Relaxed structures from a DFT study of O on C's site at the C core of the basal 30° Shockley partial in SiC (P63mc)

They can include metastable forms and reference structures, such as a clean host or a free molecule. Learned potentials proposed many of the starting structures, and made any amorphous part.

The defect in the dipole's cell (C447OSi448), relaxed in r2SCAN:
896
Lattice="19.1785 -20.1684 -0.681 18.2296 20.1684 0.7312 0 0 12.3107" pbc="T T T"
Si 20.817 -2.199 0.13
C 15.374 -0.332 0.062
Si 11.785 0.262 0.129
C 17.269 -17.957 0.192
Si 20.836 -17.333 0.195
C 20.887 -15.442 0.249
C 20.898 -5.353 0.24
Si 19.106 -4.729 0.226
C 19.052 -2.834 0.154
C 24.432 -2.8 0.183
Si 15.481 -2.22 0.184
Si 26.209 -2.137 0.196
C 15.552 -15.434 0.285
Si 19.113 -14.809 0.259
C 19.141 -12.913 0.29
C 24.499 -12.925 0.315
Si 15.585 -12.287 0.323
Si 20.926 -12.29 0.291
C 15.592 -10.402 0.322
C 20.933 -10.398 0.301
Si 17.369 -9.771 0.301
Si 22.715 -9.763 0.322
C 17.361 -7.878 0.282
C 22.707 -7.862 0.316
Si 15.582 -7.258 0.297
Si 20.919 -7.244 0.282
C 15.56 -5.373 0.268
Si 13.779 -4.75 0.309
Si 24.474 -4.697 0.277
C 13.73 -2.859 0.263
C 13.805 -12.902 0.363
C 10.258 -10.386 0.426
C 26.288 -10.405 0.384
Si 12.037 -9.769 0.374
C 12.034 -7.886 0.355
Si 10.257 -7.27 0.415
Si 26.285 -7.213 0.391
C 10.255 -5.394 0.424
C 26.281 -5.3 0.358
Si 28.071 -9.77 0.45
C 28.067 -7.858 0.477
Si 8.482 -4.77 0.511
Si 29.895 -4.7 0.543
Si 10.231 -2.248 0.463
C 10.228 -0.47 0.459
C 31.673 -5.352 0.597
C 8.48 -2.901 0.569
C 29.94 -2.802 0.603
C 3.223 -2.843 0.667
Si 5.004 -2.219 0.654
Si 31.753 -2.192 0.69
C 5.09 -0.326 0.74
Si 8.663 0.259 0.739
C 31.879 -0.297 0.837
Si 3.334 0.312 0.771
Si 35.42 0.321 0.838
Si 30.142 0.344 0.91
C 3.427 2.202 0.873
Si 7.042 2.797 0.948
C 8.817 2.141 1.011
C 30.202 2.243 1.025
Si 33.739 2.846 0.961
C 7.081 4.693 0.999
Si 5.3 5.341 0.967
Si 7.111 7.858 1.041
Si 28.48 2.973 1.141
Si 10.697 5.29 1.124
Si 32.017 5.376 1.069
C 10.689 7.207 1.123
C 28.49 4.829 1.162
Si 26.71 5.423 1.24
C 26.709 7.301 1.231
Si 12.472 7.848 1.205
Si 28.488 7.908 1.172
C 12.465 9.75 1.215
Si 24.928 10.405 1.227
C 24.931 12.288 1.222
Si 12.473 12.921 1.248
C 24.998 2.253 1.314
C 12.499 4.68 1.258
C 23.183 4.754 1.321
Si 16.077 5.347 1.325
Si 21.405 5.373 1.341
C 16.052 7.244 1.281
C 21.385 7.266 1.308
Si 17.828 7.875 1.303
Si 23.155 7.899 1.284
C 17.818 9.764 1.292
C 23.151 9.78 1.266
Si 14.249 10.387 1.261
Si 19.597 10.399 1.292
C 14.253 12.289 1.282
C 19.604 12.293 1.3
Si 17.828 12.914 1.309
Si 23.16 12.913 1.27
C 17.853 14.804 1.34
C 23.177 14.796 1.302
Si 16.081 15.437 1.339
Si 21.412 15.433 1.338
Si 25.073 0.353 1.435
C 14.348 2.186 1.422
C 19.706 2.216 1.424
Si 12.526 2.779 1.355
Si 17.917 2.835 1.423
Si 23.223 2.866 1.37
C 17.865 4.725 1.355
C 16.132 17.333 1.401
Si 17.922 17.964 1.418
C 23.342 -0.297 1.523
Si 19.804 0.32 1.527
C 18.002 19.859 1.496
C 18.053 -0.322 1.563
Si 14.481 0.291 1.605
C 19.93 -17.959 1.72
Si 18.166 -17.329 1.739
C 16.392 -2.846 1.723
C 21.73 -2.822 1.692
Si 18.148 -2.21 1.679
Si 23.501 -2.181 1.687
C 12.747 -0.359 1.699
C 18.215 -15.439 1.793
Si 16.446 -14.805 1.823
Si 21.789 -14.812 1.798
C 21.817 -12.914 1.829
Si 18.252 -12.289 1.833
C 18.26 -10.401 1.838
Si 20.039 -9.768 1.837
C 14.7 -7.885 1.846
C 20.031 -7.872 1.823
Si 18.249 -7.253 1.814
C 18.226 -5.365 1.777
C 23.582 -5.335 1.818
Si 16.442 -4.739 1.788
Si 21.783 -4.718 1.773
C 27.207 -2.722 1.815
Si 12.842 -2.236 1.814
C 16.471 -12.912 1.853
Si 12.924 -12.273 1.913
Si 23.605 -12.293 1.851
C 12.928 -10.396 1.905
C 23.61 -10.396 1.869
Si 14.705 -9.773 1.866
Si 25.394 -9.761 1.913
C 25.388 -7.849 1.919
Si 12.921 -7.271 1.883
Si 23.598 -7.231 1.86
C 12.908 -5.393 1.867
Si 27.191 -4.655 1.903
Si 9.366 -9.77 1.973
C 9.364 -7.893 1.959
Si 7.59 -7.272 2.024
Si 28.966 -7.226 2.033
Si 11.133 -4.773 1.959
C 11.104 -2.895 1.987
C 7.596 -5.4 2.05
C 28.976 -5.319 2.051
Si 5.837 -4.748 2.111
Si 7.643 -2.243 2.139
Si 29.052 -2.16 2.144
Si 32.581 -4.723 2.16
C 5.863 -2.857 2.175
C 32.632 -2.826 2.228
Si 2.349 -2.208 2.217
Si 34.431 -2.202 2.267
C 7.729 -0.353 2.256
C 2.423 -0.313 2.291
Si 0.668 0.319 2.315
Si 5.986 0.295 2.305
Si 27.635 0.551 2.347
C 34.52 -0.306 2.366
Si 32.762 0.329 2.402
Si 4.335 2.826 2.434
C 29.274 -0.293 2.455
C 6.107 2.185 2.451
C 32.844 2.22 2.496
C 4.388 4.718 2.489
Si 9.774 2.726 2.62
Si 31.092 2.862 2.566
C 9.79 4.647 2.63
C 31.125 4.751 2.614
Si 7.999 5.31 2.561
C 8.007 7.222 2.586
C 27.62 2.37 2.704
Si 29.37 5.42 2.694
C 29.376 7.298 2.703
Si 9.793 7.847 2.652
C 9.788 9.753 2.679
Si 11.57 10.39 2.745
Si 25.852 2.919 2.824
C 25.828 4.793 2.797
Si 13.396 5.326 2.797
Si 24.054 5.399 2.844
C 13.376 7.229 2.759
C 18.721 7.255 2.849
C 24.044 7.284 2.82
Si 15.154 7.864 2.809
Si 20.494 7.885 2.845
Si 25.818 7.907 2.776
C 15.144 9.757 2.806
C 20.487 9.771 2.829
C 25.816 9.782 2.758
Si 16.926 10.393 2.829
Si 22.263 10.404 2.809
C 11.57 12.298 2.772
C 16.932 12.29 2.843
C 22.269 12.293 2.812
Si 15.153 12.914 2.831
Si 20.496 12.916 2.84
C 11.603 2.129 2.887
C 22.357 2.23 2.928
Si 15.243 2.822 2.946
Si 20.577 2.848 2.949
C 15.193 4.713 2.866
C 20.528 4.736 2.891
Si 18.746 5.36 2.887
C 15.178 14.807 2.863
C 20.518 14.802 2.871
Si 18.75 15.436 2.889
C 18.795 17.33 2.946
C 26.054 -0.247 2.988
Si 22.446 0.336 3.043
C 17.044 2.206 2.973
C 15.432 -0.335 3.134
C 20.699 -0.311 3.087
Si 17.164 0.311 3.089
C 19.051 -2.834 3.233
Si 20.815 -2.199 3.209
Si 11.78 0.236 3.244
C 17.269 -17.956 3.269
Si 20.831 -17.331 3.273
C 20.884 -15.44 3.327
Si 19.111 -14.808 3.338
C 15.571 -5.38 3.344
C 20.897 -5.354 3.319
Si 19.106 -4.729 3.305
C 13.762 -2.875 3.332
C 24.448 -2.787 3.26
Si 15.503 -2.222 3.256
Si 26.236 -2.118 3.279
C 15.552 -15.433 3.362
C 13.806 -12.903 3.441
C 19.14 -12.913 3.368
C 24.499 -12.923 3.392
Si 15.585 -12.288 3.4
Si 20.924 -12.289 3.369
C 15.594 -10.405 3.399
C 20.932 -10.398 3.379
Si 17.371 -9.773 3.378
Si 22.714 -9.763 3.401
C 12.035 -7.895 3.432
C 17.366 -7.881 3.359
C 22.706 -7.863 3.394
Si 15.587 -7.263 3.374
Si 20.919 -7.245 3.361
C 26.283 -5.3 3.434
Si 13.792 -4.762 3.381
Si 24.48 -4.69 3.354
C 10.256 -10.387 3.505
C 26.288 -10.404 3.462
Si 12.038 -9.775 3.451
Si 28.071 -9.77 3.528
Si 10.253 -7.291 3.488
Si 26.286 -7.212 3.468
C 10.248 -5.427 3.497
C 28.067 -7.857 3.554
Si 8.479 -4.789 3.586
Si 29.894 -4.701 3.626
Si 10.238 -2.325 3.589
C 31.672 -5.352 3.675
C 8.475 -2.916 3.651
C 3.213 -2.845 3.743
C 29.936 -2.804 3.694
Si 4.989 -2.218 3.728
Si 31.748 -2.188 3.775
C 5.052 -0.324 3.812
Si 3.312 0.315 3.845
Si 8.579 0.257 3.848
C 31.86 -0.293 3.933
Si 35.422 0.321 3.916
Si 30.102 0.352 4.005
C 3.419 2.205 3.952
Si 7.03 2.803 4.024
Si 33.739 2.846 4.038
Si 5.297 5.344 4.043
C 10.212 -0.512 4.144
C 8.807 2.136 4.09
C 30.205 2.241 4.109
C 7.079 4.696 4.077
Si 32.018 5.375 4.146
Si 7.111 7.86 4.118
Si 28.474 2.929 4.228
C 28.486 4.805 4.244
Si 10.7 5.295 4.195
C 10.691 7.21 4.2
Si 28.487 7.909 4.25
C 12.503 4.683 4.326
Si 26.712 5.417 4.318
C 26.709 7.297 4.309
Si 12.473 7.85 4.282
C 12.465 9.751 4.293
C 23.15 9.778 4.343
Si 14.249 10.388 4.339
Si 24.927 10.402 4.305
C 24.93 12.283 4.301
Si 12.472 12.921 4.326
Si 23.159 12.91 4.347
C 24.998 2.263 4.389
Si 12.537 2.787 4.41
Si 23.224 2.867 4.445
C 17.866 4.725 4.435
C 23.182 4.755 4.398
Si 16.077 5.347 4.403
Si 21.404 5.374 4.418
C 16.052 7.244 4.36
C 21.384 7.266 4.386
Si 17.828 7.875 4.381
Si 23.154 7.898 4.361
C 17.818 9.764 4.37
Si 19.597 10.399 4.37
C 14.254 12.289 4.36
C 19.604 12.292 4.378
Si 17.828 12.914 4.387
C 17.853 14.804 4.418
C 23.173 14.792 4.378
Si 16.081 15.437 4.417
Si 21.408 15.432 4.415
Si 25.112 0.37 4.496
C 14.359 2.188 4.488
C 19.707 2.216 4.505
Si 17.919 2.836 4.502
C 16.133 17.333 4.478
Si 17.922 17.964 4.496
C 23.362 -0.288 4.585
Si 14.539 0.293 4.646
Si 19.804 0.32 4.613
C 18.003 19.859 4.575
C 12.848 -0.371 4.721
C 18.055 -0.32 4.654
C 19.93 -17.959 4.8
Si 18.165 -17.329 4.818
Si 21.785 -4.716 4.85
C 16.395 -2.846 4.807
C 21.734 -2.82 4.767
Si 18.151 -2.209 4.761
Si 23.506 -2.174 4.76
C 18.214 -15.439 4.872
Si 16.445 -14.805 4.902
Si 21.787 -14.81 4.876
C 16.47 -12.912 4.932
C 21.816 -12.913 4.906
Si 18.251 -12.29 4.912
Si 23.606 -12.294 4.929
C 18.26 -10.402 4.917
C 23.61 -10.397 4.947
Si 14.709 -9.778 4.943
Si 20.039 -9.768 4.916
C 14.708 -7.895 4.923
C 20.032 -7.872 4.902
Si 18.249 -7.253 4.893
Si 23.599 -7.231 4.936
C 12.932 -5.423 4.941
C 18.227 -5.365 4.856
C 23.583 -5.335 4.892
Si 16.443 -4.739 4.867
C 27.198 -2.732 4.896
Si 12.879 -2.264 4.867
Si 12.924 -12.274 4.991
C 12.929 -10.396 4.984
Si 25.394 -9.761 4.991
C 9.364 -7.894 5.042
C 25.389 -7.848 4.997
Si 12.933 -7.289 4.958
Si 11.158 -4.841 5.014
Si 27.189 -4.659 4.981
C 11.172 -3.012 5.019
Si 9.365 -9.771 5.054
Si 7.589 -7.276 5.103
Si 28.965 -7.227 5.112
C 7.591 -5.403 5.128
C 28.973 -5.323 5.129
Si 5.829 -4.754 5.186
Si 32.583 -4.725 5.237
C 5.842 -2.868 5.247
Si 7.602 -2.25 5.201
Si 29.022 -2.148 5.223
C 32.637 -2.829 5.304
Si 2.349 -2.208 5.298
Si 34.434 -2.201 5.344
C 7.608 -0.358 5.312
C 2.426 -0.313 5.378
C 34.527 -0.306 5.441
Si 0.668 0.318 5.398
Si 5.921 0.303 5.375
C 29.162 -0.262 5.516
Si 32.774 0.331 5.471
C 6.096 2.188 5.528
Si 4.329 2.832 5.511
C 32.848 2.221 5.573
Si 31.096 2.864 5.64
C 4.386 4.721 5.567
Si 8.002 5.309 5.635
Si 9.797 2.737 5.679
C 9.797 4.65 5.701
C 31.126 4.753 5.691
C 8.008 7.22 5.663
Si 9.793 7.846 5.73
C 27.591 2.374 5.778
Si 29.371 5.423 5.763
C 13.374 7.224 5.838
C 29.377 7.299 5.777
C 9.788 9.753 5.757
C 25.816 9.781 5.837
Si 11.57 10.39 5.823
C 11.57 12.298 5.85
C 10.243 -0.518 5.899
C 11.638 2.15 5.944
Si 25.837 2.93 5.899
C 15.19 4.71 5.945
C 25.822 4.8 5.877
Si 13.393 5.321 5.875
Si 24.051 5.402 5.921
C 18.722 7.255 5.927
C 24.042 7.286 5.898
Si 15.154 7.862 5.887
Si 20.494 7.885 5.923
Si 25.817 7.906 5.854
C 15.144 9.756 5.884
C 20.487 9.771 5.908
Si 16.926 10.393 5.906
Si 22.263 10.404 5.888
C 16.932 12.29 5.921
C 22.269 12.293 5.891
Si 15.153 12.913 5.908
Si 20.496 12.915 5.918
C 15.179 14.806 5.94
C 25.947 -0.284 6.045
C 22.361 2.231 6.006
Si 15.238 2.821 6.022
Si 20.579 2.847 6.029
C 20.529 4.736 5.97
Si 18.746 5.36 5.966
C 20.517 14.802 5.95
Si 18.749 15.436 5.968
C 18.795 17.33 6.026
Si 22.458 0.336 6.113
Si 27.59 0.555 6.141
C 17.038 2.205 6.053
C 15.405 -0.333 6.227
C 20.709 -0.311 6.166
Si 11.873 0.262 6.16
Si 17.152 0.311 6.178
C 17.268 -17.957 6.348
C 19.054 -2.834 6.313
C 24.432 -2.8 6.339
Si 15.501 -2.221 6.339
Si 20.819 -2.199 6.288
Si 20.833 -17.332 6.353
C 15.551 -15.434 6.441
C 20.886 -15.442 6.406
Si 19.112 -14.809 6.416
C 19.141 -12.913 6.446
Si 20.926 -12.29 6.447
C 17.364 -7.88 6.438
Si 20.92 -7.244 6.438
C 15.568 -5.377 6.424
C 20.898 -5.354 6.396
Si 19.107 -4.729 6.383
Si 24.474 -4.697 6.432
C 13.754 -2.869 6.417
Si 26.208 -2.137 6.351
C 13.805 -12.902 6.52
C 24.502 -12.928 6.469
Si 15.585 -12.288 6.48
C 15.593 -10.404 6.48
C 20.933 -10.398 6.458
C 26.288 -10.406 6.54
Si 12.037 -9.774 6.531
Si 17.37 -9.772 6.457
Si 22.715 -9.764 6.479
C 12.035 -7.892 6.511
C 22.707 -7.862 6.472
Si 15.586 -7.262 6.452
Si 26.285 -7.213 6.547
C 26.281 -5.3 6.513
Si 13.789 -4.761 6.459
Si 10.253 -2.32 6.477
C 10.257 -10.388 6.584
Si 28.071 -9.771 6.606
C 28.067 -7.858 6.632
Si 10.254 -7.287 6.571
C 10.251 -5.416 6.574
Si 8.481 -4.783 6.651
Si 29.895 -4.7 6.699
C 8.489 -2.904 6.694
Si 8.665 0.245 6.748
C 31.673 -5.352 6.752
C 3.217 -2.844 6.824
C 29.94 -2.802 6.759
Si 4.994 -2.221 6.808
Si 31.753 -2.192 6.845
C 5.067 -0.327 6.91
Si 3.319 0.313 6.937
C 31.88 -0.297 6.992
Si 35.419 0.321 6.995
C 3.423 2.203 7.032
Si 30.142 0.344 7.065
C 8.848 2.112 7.143
Si 7.048 2.786 7.092
Si 33.738 2.846 7.117
Si 5.303 5.337 7.12
C 30.202 2.243 7.18
C 7.09 4.682 7.151
Si 32.017 5.376 7.225
Si 7.112 7.858 7.196
Si 28.48 2.973 7.297
C 28.49 4.829 7.318
Si 10.698 5.293 7.274
C 10.69 7.207 7.279
Si 28.488 7.907 7.328
C 12.497 4.676 7.411
Si 26.71 5.422 7.395
C 16.052 7.243 7.438
C 26.708 7.3 7.387
Si 12.473 7.849 7.36
Si 23.154 7.899 7.439
C 12.465 9.75 7.371
C 17.818 9.764 7.448
C 23.15 9.779 7.422
Si 14.249 10.387 7.416
Si 19.597 10.399 7.448
Si 24.927 10.403 7.384
C 14.253 12.289 7.437
C 24.93 12.286 7.382
Si 12.473 12.921 7.403
Si 23.159 12.91 7.427
C 24.999 2.253 7.47
Si 12.528 2.78 7.49
Si 23.224 2.866 7.526
C 17.865 4.725 7.512
C 23.183 4.754 7.477
Si 16.076 5.347 7.481
Si 21.405 5.373 7.497
C 21.385 7.266 7.464
Si 17.828 7.875 7.459
C 19.604 12.292 7.456
Si 17.828 12.914 7.465
C 17.852 14.804 7.497
C 23.174 14.793 7.459
Si 16.081 15.437 7.495
Si 21.409 15.431 7.495
Si 25.074 0.353 7.591
C 14.343 2.186 7.569
C 19.705 2.216 7.582
Si 17.916 2.836 7.58
C 16.131 17.333 7.557
Si 17.921 17.964 7.576
C 18.053 -0.321 7.73
C 23.343 -0.297 7.681
Si 14.472 0.296 7.731
Si 19.804 0.32 7.69
C 17.999 19.859 7.655
C 21.731 -2.823 7.849
Si 18.15 -2.21 7.84
Si 23.502 -2.181 7.843
C 12.694 -0.359 7.796
C 19.93 -17.959 7.878
Si 18.166 -17.329 7.896
C 18.215 -15.439 7.949
C 18.226 -5.364 7.934
Si 16.441 -4.738 7.946
Si 21.783 -4.718 7.929
C 16.392 -2.845 7.886
Si 12.85 -2.245 7.94
Si 16.446 -14.805 7.98
Si 21.793 -14.816 7.954
C 16.471 -12.912 8.01
C 21.82 -12.917 7.984
Si 18.252 -12.29 7.99
Si 23.608 -12.298 8.007
C 18.26 -10.401 7.995
C 23.611 -10.399 8.025
Si 14.704 -9.77 8.021
Si 20.039 -9.768 7.993
C 14.697 -7.881 8
C 20.031 -7.872 7.979
Si 12.918 -7.267 8.036
Si 18.248 -7.252 7.971
Si 23.598 -7.231 8.016
C 12.903 -5.381 8.018
C 23.583 -5.335 7.974
C 27.207 -2.722 7.971
Si 12.924 -12.273 8.07
C 12.928 -10.394 8.062
Si 9.366 -9.768 8.132
Si 25.394 -9.762 8.069
C 9.365 -7.889 8.121
C 25.388 -7.85 8.075
Si 11.127 -4.77 8.086
Si 27.191 -4.655 8.058
C 11.091 -2.851 8.078
Si 7.591 -7.269 8.181
Si 28.966 -7.226 8.189
C 7.601 -5.388 8.206
C 28.976 -5.32 8.206
Si 5.837 -4.748 8.263
Si 32.581 -4.723 8.315
C 5.874 -2.855 8.321
Si 7.652 -2.251 8.262
Si 29.052 -2.16 8.299
C 32.632 -2.826 8.384
Si 2.349 -2.208 8.376
Si 34.43 -2.201 8.423
C 7.809 -0.362 8.358
Si 6.014 0.288 8.435
C 2.421 -0.313 8.456
C 34.519 -0.306 8.523
Si 0.667 0.318 8.476
Si 27.636 0.551 8.502
C 29.274 -0.293 8.61
Si 32.761 0.329 8.558
C 6.127 2.172 8.601
Si 4.344 2.819 8.587
C 4.396 4.711 8.644
C 32.844 2.22 8.652
Si 31.092 2.862 8.722
Si 8.003 5.302 8.713
C 8.009 7.215 8.74
Si 9.786 2.725 8.757
C 9.794 4.637 8.78
C 31.125 4.751 8.77
Si 29.37 5.421 8.849
Si 9.793 7.845 8.808
C 9.787 9.751 8.835
C 27.62 2.37 8.86
C 13.374 7.225 8.915
C 29.377 7.298 8.859
Si 25.818 7.907 8.932
C 25.817 9.782 8.915
Si 11.569 10.389 8.9
C 11.57 12.297 8.927
C 11.601 2.112 9.037
Si 25.852 2.919 8.979
C 15.188 4.709 9.021
C 20.527 4.736 9.047
C 25.828 4.793 8.953
Si 13.393 5.323 8.954
Si 18.745 5.36 9.044
Si 24.055 5.399 8.999
C 18.721 7.255 9.004
C 24.044 7.285 8.976
Si 15.154 7.863 8.965
Si 20.494 7.885 9.001
C 15.144 9.756 8.961
C 20.487 9.771 8.985
Si 16.925 10.393 8.984
Si 22.263 10.404 8.966
C 16.932 12.29 8.998
C 22.269 12.293 8.969
Si 15.152 12.914 8.986
Si 20.496 12.915 8.996
C 15.178 14.806 9.018
C 20.518 14.802 9.029
Si 18.749 15.436 9.045
C 26.055 -0.247 9.144
C 17.032 2.204 9.129
C 22.356 2.23 9.084
Si 15.233 2.82 9.103
Si 20.576 2.848 9.106
C 18.796 17.33 9.104
C 20.699 -0.311 9.246
Si 17.137 0.309 9.246
Si 22.446 0.335 9.2
C 15.379 -0.333 9.289
Si 11.839 0.258 9.323
C 17.269 -17.957 9.425
Si 20.837 -17.334 9.428
C 19.05 -2.834 9.392
C 24.449 -2.788 9.415
Si 15.486 -2.221 9.412
Si 20.815 -2.199 9.366
Si 26.237 -2.118 9.435
C 15.552 -15.434 9.518
C 20.889 -15.444 9.482
Si 19.114 -14.81 9.493
C 19.142 -12.914 9.523
C 24.504 -12.932 9.547
Si 20.926 -12.291 9.524
C 20.933 -10.399 9.535
Si 17.369 -9.771 9.534
C 17.361 -7.877 9.515
C 22.706 -7.863 9.55
Si 15.581 -7.258 9.53
Si 20.919 -7.245 9.516
C 15.56 -5.372 9.5
C 20.897 -5.354 9.475
Si 13.78 -4.75 9.539
Si 19.105 -4.729 9.461
Si 24.48 -4.69 9.51
C 13.732 -2.858 9.487
C 13.806 -12.902 9.597
Si 15.585 -12.286 9.557
C 15.592 -10.4 9.556
C 26.289 -10.407 9.617
Si 12.037 -9.768 9.608
Si 22.714 -9.765 9.556
C 12.033 -7.883 9.588
Si 10.256 -7.272 9.644
Si 26.286 -7.213 9.623
C 10.254 -5.391 9.648
C 26.283 -5.301 9.589
O 10.242 -0.532 9.593
C 10.257 -10.384 9.661
Si 28.071 -9.771 9.683
C 28.067 -7.858 9.709
Si 8.484 -4.772 9.74
Si 10.247 -2.342 9.665
C 31.672 -5.352 9.83
Si 29.894 -4.701 9.781
C 8.494 -2.872 9.792
C 29.936 -2.804 9.849
C 3.226 -2.842 9.897
Si 5.006 -2.219 9.882
Si 31.748 -2.188 9.93
C 5.093 -0.326 9.958
Si 8.629 0.24 9.964
Si 3.335 0.311 9.997
C 31.859 -0.294 10.089
Si 35.422 0.321 10.072
C 3.43 2.2 10.106
Si 30.101 0.353 10.161
C 8.865 2.085 10.234
Si 7.049 2.776 10.178
Si 33.739 2.846 10.194
C 7.097 4.673 10.231
Si 5.306 5.331 10.199
C 30.204 2.241 10.265
Si 32.018 5.376 10.302
Si 7.113 7.856 10.274
Si 28.474 2.929 10.384
C 28.486 4.805 10.4
Si 10.696 5.289 10.356
C 10.689 7.205 10.356
Si 12.472 7.847 10.438
Si 28.487 7.911 10.406
C 12.464 9.749 10.448
C 24.998 2.263 10.544
C 12.497 4.677 10.481
Si 26.712 5.418 10.473
C 16.052 7.242 10.515
C 21.385 7.266 10.541
C 26.71 7.298 10.464
Si 17.828 7.875 10.536
Si 23.155 7.899 10.516
C 17.818 9.764 10.525
C 23.151 9.78 10.499
Si 14.248 10.387 10.494
Si 19.597 10.399 10.526
Si 24.928 10.405 10.461
C 14.253 12.288 10.515
C 19.604 12.292 10.534
C 24.932 12.289 10.458
Si 12.472 12.921 10.481
Si 17.827 12.914 10.542
Si 23.16 12.913 10.503
C 23.178 14.797 10.533
C 14.341 2.187 10.647
Si 12.525 2.785 10.591
Si 23.224 2.867 10.6
C 17.863 4.724 10.59
C 23.182 4.755 10.553
Si 16.075 5.345 10.559
Si 21.405 5.374 10.573
C 17.853 14.804 10.574
Si 16.081 15.437 10.573
Si 21.412 15.433 10.571
C 16.133 17.333 10.634
C 23.363 -0.288 10.74
Si 25.113 0.37 10.651
C 19.702 2.215 10.659
Si 17.913 2.834 10.658
Si 17.922 17.964 10.652
C 18.002 19.859 10.732
C 18.038 -0.321 10.804
Si 14.469 0.294 10.812
Si 19.795 0.32 10.765
C 21.735 -2.82 10.923
Si 18.142 -2.21 10.915
Si 23.506 -2.174 10.915
C 12.714 -0.355 10.879
C 19.933 -17.961 10.954
Si 18.167 -17.33 10.972
C 18.215 -15.44 11.026
Si 21.792 -14.814 11.031
Si 18.246 -7.252 11.048
C 18.222 -5.363 11.011
C 23.584 -5.335 11.048
Si 16.436 -4.736 11.024
Si 21.785 -4.717 11.005
C 16.381 -2.842 10.961
Si 12.844 -2.241 11.033
Si 16.446 -14.805 11.057
C 16.471 -12.911 11.087
C 21.819 -12.916 11.061
Si 12.924 -12.271 11.146
Si 18.252 -12.289 11.067
Si 23.607 -12.296 11.084
C 12.928 -10.392 11.138
C 18.259 -10.401 11.072
C 23.611 -10.398 11.101
Si 14.704 -9.77 11.099
Si 20.039 -9.768 11.07
Si 25.395 -9.762 11.146
C 14.698 -7.882 11.078
C 20.03 -7.872 11.056
Si 12.921 -7.267 11.116
Si 23.599 -7.231 11.091
C 12.908 -5.388 11.098
Si 27.189 -4.659 11.137
C 27.198 -2.732 11.052
Si 9.367 -9.763 11.208
C 9.368 -7.88 11.196
C 25.389 -7.849 11.152
Si 11.135 -4.775 11.18
C 11.11 -2.895 11.181
Si 7.592 -7.266 11.257
Si 28.965 -7.228 11.267
C 7.6 -5.387 11.282
C 28.973 -5.323 11.285
Si 5.835 -4.747 11.343
Si 32.583 -4.725 11.392
C 5.864 -2.86 11.402
Si 7.634 -2.241 11.379
Si 29.022 -2.148 11.378
C 32.637 -2.829 11.459
Si 2.356 -2.208 11.451
Si 34.433 -2.202 11.499
C 7.713 -0.357 11.458
C 2.438 -0.313 11.527
Si 5.979 0.295 11.519
C 34.526 -0.307 11.597
Si 0.675 0.317 11.55
Si 32.773 0.331 11.627
C 29.161 -0.262 11.671
C 6.115 2.18 11.682
C 32.848 2.221 11.728
Si 4.341 2.824 11.666
C 4.392 4.715 11.722
Si 31.096 2.864 11.795
C 31.126 4.753 11.846
Si 8.004 5.303 11.796
C 8.008 7.217 11.818
C 27.591 2.374 11.933
Si 9.801 2.718 11.869
C 9.794 4.64 11.859
Si 29.372 5.423 11.918
C 29.377 7.3 11.933
Si 9.793 7.844 11.886
C 9.787 9.751 11.912
C 25.822 4.8 12.032
Si 13.391 5.319 12.034
C 13.373 7.223 11.992
Si 15.153 7.862 12.042
Si 25.819 7.908 12.009
C 15.143 9.756 12.039
C 25.818 9.785 11.991
Si 11.569 10.389 11.978
Si 22.263 10.405 12.043
C 11.57 12.297 12.005
C 22.27 12.295 12.045
C 11.63 2.154 12.121
Si 25.837 2.93 12.054
C 15.188 4.708 12.099
C 20.529 4.736 12.124
Si 18.746 5.36 12.12
Si 24.052 5.403 12.077
C 18.722 7.255 12.081
C 24.043 7.287 12.053
Si 20.494 7.885 12.078
C 20.487 9.771 12.063
Si 16.925 10.392 12.062
C 16.932 12.289 12.076
Si 15.153 12.913 12.064
Si 20.496 12.916 12.073
C 15.179 14.805 12.096
C 20.519 14.804 12.105
Si 18.751 15.437 12.122
C 25.948 -0.284 12.2
C 17.031 2.204 12.207
C 22.36 2.231 12.16
Si 15.231 2.817 12.185
Si 20.578 2.847 12.182
C 18.799 17.331 12.18
C 20.707 -0.311 12.316
Si 17.132 0.309 12.326
Si 22.457 0.336 12.266
Si 27.59 0.555 12.296
